Relaxed crystal structures

La2GeBr2 (R-3m), relaxed in r2SCAN+D4:
{"group": "R-3m", "cell": {"a": 4.416, "c": 30.196}, "sites": [["La", "6c", 0, 0, 0.3898], ["Ge", "3a", 0, 0, 0], ["Br", "6c", 0, 0, 0.2183]]}

Sb2PoTe2 (R-3m), relaxed in r2SCAN+D4:
{"group": "R-3m", "cell": {"a": 4.327, "c": 31.271}, "sites": [["Sb", "6c", 0, 0, 0.3992], ["Po", "3a", 0, 0, 0], ["Te", "6c", 0, 0, 0.2136]]}

Sb2Po2Te (R-3m), relaxed in r2SCAN+D4:
{"group": "R-3m", "cell": {"a": 4.366, "c": 31.078}, "sites": [["Sb", "6c", 0, 0, 0.3957], ["Te", "3a", 0, 0, 0], ["Po", "6c", 0, 0, 0.2138]]}

Bi2Po2Te (R-3m), relaxed in r2SCAN+D4:
{"group": "R-3m", "cell": {"a": 4.467, "c": 31.695}, "sites": [["Bi", "6c", 0, 0, 0.3967], ["Te", "3a", 0, 0, 0], ["Po", "6c", 0, 0, 0.2133]]}
